Relaxed structures: amorphous In45Ge30Sn25 oxide

A learned potential made each cell by melting and quenching, and DFT then relaxed it at 0 K.

A cell of the glass, with its volume free (Ge11In16O64Sn9), relaxed in r2SCAN+rVV10:
100
Lattice="10.8147 0 0 0 10.8147 0 0 0 10.8147" pbc="T T T"
In 5.753 6.871 0.01
O 4.401 0.756 0.108
O 10.116 1.153 0.226
Ge 10.191 2.954 0.188
O 7.139 5.304 0.523
O 2.103 5.879 0.473
In 8.421 9.58 0.51
Sn 2.824 10.157 0.468
O 6.733 8.494 0.815
In 0.574 7.411 0.936
O 6.363 2.706 0.972
O 0.928 3.194 1.225
O 1.025 9.574 1.157
O 3.702 3.788 1.274
O 9.206 3.902 1.31
Ge 7.462 3.867 1.718
Sn 4.666 2.003 1.802
O 9.679 8.345 1.81
O 2.752 1.193 1.897
O 4.955 6.661 1.984
O 5.913 0.275 2.212
Sn 3.282 5.547 2.183
O 3.574 9.441 2.202
O 8.662 10.628 2.256
In 5.636 8.988 2.455
Ge 1.471 2.25 2.619
O 2.07 7.135 2.695
In 10.751 10.205 2.878
Ge 7.389 0.699 3.057
O 7.937 2.331 3.079
O 0.261 1.295 3.323
O 7.227 4.654 3.291
Ge 9.018 7.779 3.359
O 10.235 6.503 3.467
O 7.299 7.745 3.493
Ge 2.855 8.477 3.597
O 5.119 2.464 3.665
O 2.204 3.379 3.741
In 5.946 6.148 3.955
O 10.147 3.717 4.065
O 3.999 5.226 4.051
O 4.61 8.407 4.161
O 1.571 9.613 4.202
O 9.652 9.045 4.402
O 7.086 0.004 4.629
Ge 10.274 5.299 4.736
Sn 8.406 3.182 4.852
Sn 3.837 3.286 4.899
O 9.369 1.27 5.339
O 2.561 7.748 5.321
O 8.632 5.378 5.449
O 0.763 5.238 5.892
In 8.694 10.103 5.92
O 5.892 6.649 5.952
Ge 1.441 9.216 6.049
O 4.072 1.661 6.065
O 6.922 2.798 6.156
In 5.91 0.772 6.255
In 4.551 8.43 6.289
In 2.597 6.02 6.48
O 0.143 10.44 6.463
Ge 10.629 1.447 6.59
O 3.919 4.398 6.56
O 6.27 9.439 6.593
O 2.879 9.971 6.748
O 1.327 2.304 6.855
O 9.556 3.169 6.876
In 7.627 6.427 6.985
O 0.708 7.892 7
O 8.724 8.425 7.346
O 7.694 0.564 7.487
O 3.756 7.256 7.741
In 2.916 1.094 7.768
In 0.299 4.267 7.764
Sn 7.965 2.574 8.017
O 9.567 5.87 8.08
O 7.09 4.685 8.208
O 4.842 0.15 8.275
O 10.103 1.203 8.332
In 4.969 4.145 8.376
O 1.932 5.403 8.481
In 7.092 9.315 8.462
Sn 10.312 7.766 8.591
O 6.188 2.416 9.013
O 3.483 2.766 9.029
O 7.077 7.233 9.109
Sn 2.877 6.973 9.486
O 1.75 0.208 9.615
Ge 10.782 0.281 9.653
Ge 5.619 0.877 9.653
O 8.795 3.384 9.711
O 0.475 3.469 9.676
O 1.161 7.966 9.738
O 9.789 9.588 9.685
Sn 8.37 5.424 9.772
O 4.398 5.594 9.843
O 7.032 10.676 10.041
In 2.388 3.875 10.388
O 9.694 6.83 10.428
O 3.804 8.508 10.46

A cell of the glass, with its volume free (Ge11In16O64Sn9), relaxed in r2SCAN+rVV10:
100
Lattice="10.9311 0 0 0 10.9311 0 0 0 10.9311" pbc="T T T"
O 4.25 7.055 0.012
In 6.362 7.683 0.146
In 3.077 9.945 0.308
Ge 0.43 1.225 0.479
O 5.123 9.572 0.47
O 3.957 1.223 0.748
O 10.796 5.154 0.727
O 8.161 6.212 0.726
O 8.42 3.321 0.819
O 10.235 8.224 0.783
Sn 5.809 0.437 0.923
O 7.765 0.511 0.893
O 3.26 4.377 0.924
Sn 8.942 9.784 1.113
O 1.432 10.924 1.177
In 6.791 4.661 1.335
Ge 9.778 6.593 1.29
Ge 3.9 2.825 1.482
O 10.862 2.481 1.595
O 7.365 8.65 1.91
O 2.457 8.689 1.899
O 5.848 6.462 2.031
O 5.519 3.07 2.127
In 3.681 6.962 2.059
In 1.24 4.252 2.171
Ge 9.304 3.132 2.382
O 2.511 2.538 2.569
O 5.787 0.368 2.945
In 0.873 9.624 2.874
O 9.835 10.173 2.872
O 2.143 5.93 2.97
O 10.019 6.624 3.045
O 8.715 1.651 3.076
O 7.803 4.067 3.203
Ge 6.514 7.798 3.202
O 10.437 4.014 3.448
O 4.763 8.191 3.456
In 6.746 2.079 3.749
O 1.023 0.551 4.107
Ge 2.253 1.789 4.19
In 0.905 6.599 4.448
O 7.274 6.748 4.396
In 4.835 10.025 4.416
In 8.893 5.391 4.481
In 9.785 0.767 4.593
O 3.775 1.001 4.608
O 6.851 9.162 4.62
O 0.538 8.598 4.782
O 2.148 3.295 5.002
O 4.716 5.504 5.179
O 5.466 2.949 5.309
O 7.772 1.189 5.414
O 10.555 5.546 5.724
Ge 7.229 7.993 5.904
O 3.632 8.926 5.998
O 10.31 2.282 6.08
Ge 5.878 4.574 6.088
O 5.399 0.011 6.224
Ge 4.639 1.628 6.244
O 7.655 4.729 6.178
O 2.127 6.144 6.152
In 0.668 3.859 6.251
O 8.893 7.488 6.259
O 9.83 10.564 6.349
Sn 4.01 6.954 6.395
Sn 10.463 8.741 6.572
O 5.967 7.204 6.796
O 3.096 1.365 7.024
Sn 7.177 0.418 7.095
O 7.347 9.338 7.413
O 1.285 8.498 7.539
In 2.684 10.052 7.514
O 5.773 1.872 7.738
In 10.31 1.197 7.824
O 5.456 4.532 7.785
In 1.37 6.534 8.127
O 1.363 3.394 8.171
In 8.268 5.295 8.161
O 3.562 6.629 8.333
O 1.138 0.41 8.406
O 10.358 5.443 8.542
O 9.911 8.627 8.535
O 8.405 0.697 8.613
Ge 8.224 8.56 8.814
Sn 2.56 1.816 8.925
O 7.66 3.472 8.974
Ge 5.832 3.225 9.08
O 7.456 6.984 9.079
O 3.419 10.795 9.349
O 3.96 3.208 9.378
O 10.09 2.561 9.57
Sn 0.327 4.154 9.828
Sn 3.851 5.332 9.938
O 1.822 5.52 9.905
O 6.252 1.866 10.337
Sn 8.314 1.88 10.301
O 5.738 4.669 10.378
O 7.74 9.236 10.354
O 1.554 2.392 10.615
O 9.978 0.313 10.834

A cell of the glass, with its volume free (Ge10In16O62Sn9), relaxed in r2SCAN+rVV10:
97
Lattice="10.6734 0 0 0 10.6734 0 0 0 10.6734" pbc="T T T"
O 7.105 0.638 0.038
O 2.009 7.707 0.179
O 5.421 3.338 0.296
Ge 3.793 7.773 0.268
O 8.313 5.843 0.409
O 9.952 8.112 0.368
O 0.198 5.033 0.699
O 1.15 2.532 0.983
O 1.444 10.415 0.97
O 5.46 6.101 1.066
O 3.895 1.032 1.249
O 3.134 4.171 1.257
O 7.332 8.582 1.299
Sn 10.544 1.002 1.523
In 5.909 1.365 1.453
Sn 9.05 4.003 1.474
Ge 1.396 4.211 1.808
In 0.326 7.036 1.772
O 8.91 2.089 2.019
Sn 7.273 6.652 1.955
O 3.917 8.179 2.013
Sn 5.105 4.347 2.067
In 2.974 10.152 2.32
O 7.301 4.651 2.425
O 9.521 10.161 2.492
O 1.694 5.765 2.832
O 10.636 3.882 2.928
O 9.15 6.742 2.988
Sn 7.698 9.481 3.039
O 5.472 2.693 3.094
O 6.573 0.347 3.207
O 1.38 8.421 3.235
O 1.232 0.666 3.303
O 6.428 7.761 3.49
O 4.515 5.437 3.735
In 3.026 7.148 3.67
O 3.931 0.001 4.109
O 2.623 3.402 4.055
In 0.093 9.778 4.12
O 8.831 8.775 4.57
In 6.699 1.914 4.65
In 0.687 4.26 4.828
Ge 9.115 6.958 4.846
In 2.31 1.472 4.889
Ge 3.912 4.257 4.967
O 4.231 8.106 5.134
O 7.523 6.215 5.196
O 10.672 6.16 5.182
Ge 6.036 7.439 5.24
O 0.27 2.265 5.33
O 8.327 0.795 5.507
O 8.282 3.404 5.484
O 5.413 3.579 5.657
Ge 4.537 9.967 5.697
O 6.389 9.136 5.758
O 2.98 5.347 5.983
O 5.365 0.886 6.118
Ge 9.379 2.097 6.103
O 10.532 10.276 6.131
O 2.795 10.667 6.289
O 1.871 7.863 6.422
O 3.028 2.801 6.562
O 5.517 6.368 6.582
O 9.293 7.539 6.624
In 7.036 4.686 6.668
In 8.406 9.53 6.689
O 0.709 4.433 7.019
Sn 1.366 9.637 7.182
Sn 0.401 6.641 7.293
Sn 4.841 2.358 7.41
In 3.726 7.095 7.39
O 4.41 9.226 7.559
Ge 2.469 4.298 7.664
O 9.61 2.261 7.833
O 6.687 2.83 7.892
O 4.248 4.176 8.281
O 2.135 6.005 8.323
O 0.243 8.509 8.427
O 7.945 10.501 8.358
O 7.217 5.316 8.653
O 9.916 5.761 8.727
O 4.293 1.237 9.016
O 2.158 10.202 8.968
Ge 3.959 10.186 8.984
O 1.911 3.26 9.087
In 10.579 3.748 9.091
O 7.78 7.936 9.063
In 7.982 1.741 9.161
Ge 8.424 6.402 9.402
O 4.396 6.886 9.512
In 5.47 5.085 9.744
O 8.952 3.288 10.243
O 9.972 0.17 10.345
Sn 0.712 9.237 10.251
In 8.213 9.547 10.273
O 4.416 9.397 10.449
In 3.09 2.411 10.639

A cell of the glass, with its volume free (Ge11In16O64Sn9), relaxed in r2SCAN+rVV10:
100
Lattice="10.8963 0 0 0 10.8963 0 0 0 10.8963" pbc="T T T"
O 7.995 0.909 0.121
O 6.361 3.368 0.13
O 1.416 7.892 0.163
O 10.775 10.065 0.171
Sn 5.75 8.361 0.375
In 8.654 9.902 0.61
O 4.316 0.755 0.748
In 3.053 6.661 0.689
O 9.362 7.716 0.698
In 4.45 3.09 0.912
In 8.258 2.855 0.991
O 9.877 4.21 1.323
O 4.035 8.501 1.359
O 6.709 9.762 1.442
In 2.182 0.558 1.509
O 0.181 1.455 1.648
In 8.673 6.007 1.68
O 4.196 5.143 1.941
In 0.153 8.462 1.862
O 1.611 5.167 1.963
O 6.716 7.141 1.953
Sn 0.656 3.419 2.078
In 5.661 0.277 2.476
O 2.428 2.481 2.478
O 9.54 10.008 2.539
O 7.636 4.452 2.643
O 1.598 9.731 2.593
O 8.727 1.92 2.837
O 5.338 2.486 2.775
Ge 10.044 0.73 2.957
O 2.73 7.164 3.129
O 10.308 6.966 3.153
O 3.707 0.168 3.311
Ge 2.732 5.43 3.352
In 5.686 4.54 3.459
Sn 3.244 9.058 3.522
Ge 6.332 7.707 3.586
O 5.211 8.994 3.829
O 6.841 0.382 4.137
In 3.675 2.116 4.113
O 0.017 3.518 4.053
In 8.789 3.588 4.24
O 0.049 0.913 4.421
O 3.661 4.323 4.397
O 5.99 6.295 4.559
O 1.409 5.516 4.743
O 7.589 8.304 4.694
Ge 10.717 6.45 4.8
O 9.206 5.538 5.136
Ge 7.376 10.036 5.177
O 6.81 4.009 5.32
O 2.795 9.01 5.479
O 9.125 10.139 5.454
O 8.346 1.998 5.703
O 2.371 2.103 5.74
Sn 1.166 3.702 5.818
O 5.05 1.981 5.89
O 0.173 7.572 6.1
Sn 10.065 0.9 6.213
Ge 6.729 2.49 6.214
In 7.418 6.17 6.227
O 6.565 10.297 6.72
O 0.613 10.444 6.832
O 10.621 2.679 6.901
Ge 2.215 9.744 6.908
In 9.874 8.997 7.047
O 0.428 5.04 7.077
Sn 3.694 1.922 7.384
O 3.165 6.481 7.369
O 5.835 6.97 7.546
O 8.306 7.711 7.602
O 3.346 10.877 7.624
O 8.152 4.865 7.744
O 9.258 0.138 7.938
O 2.573 3.472 7.882
O 6.718 2.466 7.968
In 1.254 6.679 8.129
In 6.413 8.863 8.111
Sn 10.012 4.139 8.381
O 1.998 8.731 8.416
Ge 4.467 6.216 8.451
O 5.08 4.572 8.636
In 8.029 1.242 9.03
O 10.486 8.507 8.993
O 4.509 1.632 9.176
Sn 6.923 4.294 9.31
O 10.417 5.931 9.256
O 0.411 3.306 9.635
Ge 2.055 3.831 9.561
Sn 8.952 7.218 9.59
O 8.671 3.177 9.65
O 5.113 9.681 9.662
O 2.413 5.547 9.796
Ge 4.02 0.138 9.952
O 7.455 8.645 9.991
Ge 1.017 9.257 9.959
O 4.735 6.933 10.125
O 2.298 10.627 10.342
O 7.741 5.815 10.441
O 2.664 2.901 10.882

A cell of the glass, with its volume free (Ge11In16O64Sn9), relaxed in r2SCAN+rVV10:
100
Lattice="10.8427 0 0 0 10.8427 0 0 0 10.8427" pbc="T T T"
In 2.572 0.174 0.078
O 3.696 9.242 0.082
O 3.165 4.194 0.451
O 7.224 8.338 0.458
O 6.763 2.918 0.58
Ge 10.605 2.561 0.664
O 1.213 9.204 0.808
In 6.053 6.588 0.864
In 4.788 3.014 1.122
In 10.216 6.169 1.228
In 10.123 9.738 1.416
O 0.002 0.895 1.495
O 1.437 6.193 1.723
O 9.224 2.908 1.774
Ge 2.124 4.583 1.834
In 2.701 8.177 1.824
In 7.558 1.561 1.915
O 0.941 3.293 1.875
O 4.283 6.88 2.049
Ge 7.039 9.165 2.011
O 5.82 4.853 2.128
O 5.566 9.979 2.063
O 2.625 0.816 2.152
O 9.51 7.904 2.233
O 8.267 10.441 2.181
O 5.392 1.857 2.774
O 9.089 5.464 2.894
O 7.046 7.663 3.002
In 4.224 0.052 3.237
O 3.315 4.337 3.155
Ge 4.608 5.559 3.195
Sn 0.95 0.897 3.3
O 0.431 9.784 3.389
In 9.665 3.555 3.75
Ge 8.683 7.034 3.652
O 3.269 9.1 3.675
O 7.759 2.54 3.8
O 0.91 4.05 4.327
O 10.198 1.528 4.366
O 2.161 6.836 4.485
O 10.339 7.268 4.616
Sn 6.106 2.171 4.772
O 5.015 5.98 4.822
Ge 10.811 8.965 4.892
O 2.081 1.082 4.995
O 4.796 0.597 5.113
O 7.892 6.751 5.249
Sn 0.746 5.748 5.43
O 9.279 9.614 5.37
In 2.52 3.085 5.507
O 4.599 3.274 5.52
Sn 3.217 8.189 5.489
O 7.199 0.555 5.61
O 9.659 4.75 5.626
O 5.469 8.481 5.6
Ge 6.24 6.887 5.713
Sn 9.167 0.679 5.976
O 1.372 9.152 5.954
O 7.056 3.595 6.135
O 2.295 4.875 6.469
Sn 5.629 10.366 6.598
Ge 8.663 3.883 6.766
O 3.613 9.816 6.914
Sn 1.983 0.166 6.959
O 10.832 0.251 7.098
O 9.46 2.375 7.061
O 3.62 7.123 7.178
O 6.23 5.947 7.278
O 0.692 6.61 7.325
In 5.389 3.763 7.412
O 2.432 2.073 7.548
O 5.465 1.243 7.736
Ge 2.493 5.888 8.001
O 8.211 0.296 8.104
O 8.701 4.744 8.311
O 5.933 9.347 8.296
O 8.183 7.635 8.47
O 3.898 4.512 8.583
O 6.912 2.984 8.827
Ge 6.905 6.556 8.837
Ge 6.804 1.201 8.895
In 10.441 5.683 8.865
In 10.301 0.797 8.991
O 1.419 4.673 8.986
In 4.107 8.46 8.998
O 1.712 10.373 8.97
Sn 2.608 3.101 9.388
O 2.404 7.17 9.372
In 7.798 9.412 9.513
O 5.407 6.955 9.709
In 0.832 8.565 9.651
O 9.86 9.868 10.085
O 1.013 2.005 10.188
O 9.281 2.047 10.254
Sn 8.151 3.738 10.263
O 7.368 5.579 10.329
O 10.333 7.143 10.264
O 6.891 0.346 10.407
O 3.843 1.811 10.377
O 10.05 4.441 10.766

A cell of the glass, with its volume free (Ge10In16O62Sn9), relaxed in r2SCAN+rVV10:
97
Lattice="10.6791 0 0 0 10.6791 0 0 0 10.6791" pbc="T T T"
O 1.311 7.138 0.035
O 5.25 2.772 0.06
O 7.412 8.47 0.073
O 2.453 1.2 0.188
Ge 3.104 7.331 0.371
Ge 1.698 10.214 0.372
Ge 1.941 2.889 0.599
O 7.817 5.741 0.551
O 4.936 7.488 0.626
O 8.405 0.242 0.804
Sn 9.459 4.289 0.763
O 2.951 9.088 1.016
O 5.205 10.57 0.952
O 0.304 2.731 1.223
In 6.706 3.174 1.485
Ge 8.038 9.351 1.548
O 2.855 6.017 1.584
O 0.438 10.266 1.573
In 0.218 7.298 1.746
In 9.667 1.252 2.149
O 5.436 4.809 2.062
In 6.427 6.804 2.127
O 2.862 3.239 2.174
O 10.22 5.431 2.205
O 9.259 8.379 2.266
Ge 3.709 4.825 2.442
O 8.694 3.237 2.483
O 6.614 8.903 2.485
Sn 4.443 9.8 2.623
O 2.709 0.284 2.993
O 1.696 7.97 3.045
O 6.201 2.553 3.415
O 4.528 7.919 3.351
O 8.179 0.3 3.493
In 1.764 2.154 3.743
Sn 1.175 9.745 3.731
O 7.262 5.828 3.812
O 0.114 0.798 3.946
In 9.369 4.629 4.01
Ge 6.674 1.008 4.127
O 5.238 0.084 4.165
O 3.803 5.215 4.168
O 0.539 3.709 4.469
In 5.828 4.426 4.657
Sn 3.172 7.485 4.678
O 10.448 8.705 4.891
O 1.6 6.418 5.18
O 2.505 9.359 5.203
O 2.954 2.71 5.309
O 9.528 6.302 5.328
In 9.09 10.225 5.378
O 7.93 3.921 5.573
O 7.364 0.978 5.836
In 7.566 6.746 5.841
O 7.556 8.809 5.83
In 1.81 4.426 6.02
Ge 0.236 7.214 6.009
O 5.585 2.819 6.05
O 5.748 5.852 6.216
Sn 3.954 1.713 6.643
O 3.892 7.772 6.593
O 10.583 0.105 6.742
Ge 7.348 2.64 6.664
O 4.655 10.585 6.81
O 0.4 5.744 7.275
O 0.815 8.288 7.339
In 6.485 9.779 7.308
In 2.793 9.418 7.415
O 2.253 0.846 7.528
O 8.936 2.365 7.519
O 0.747 3.154 7.46
O 3.109 5.027 7.517
Ge 0.539 1.449 7.713
In 9.59 4.351 7.797
O 8.12 5.859 7.824
Sn 4.603 6.349 7.808
O 8.437 10.089 8.146
O 6.752 2.771 8.375
O 4.065 2.518 8.484
O 6.169 7.84 8.532
Sn 10.268 9.426 8.544
Ge 5.364 3.545 9.14
In 1.541 5.671 9.088
O 6.293 0.152 9.248
O 5.558 5.24 9.213
O 10.454 0.95 9.269
O 3.296 6.986 9.286
O 3.911 9.695 9.256
In 8.243 1.2 9.389
Sn 7.917 6.87 9.515
O 9.657 7.793 9.491
O 1.358 9.592 9.469
O 10.279 4.818 9.74
In 4.38 0.967 9.929
O 2.424 4.051 10.165
Sn 5.571 9.059 10.182
O 8.19 2.899 10.667
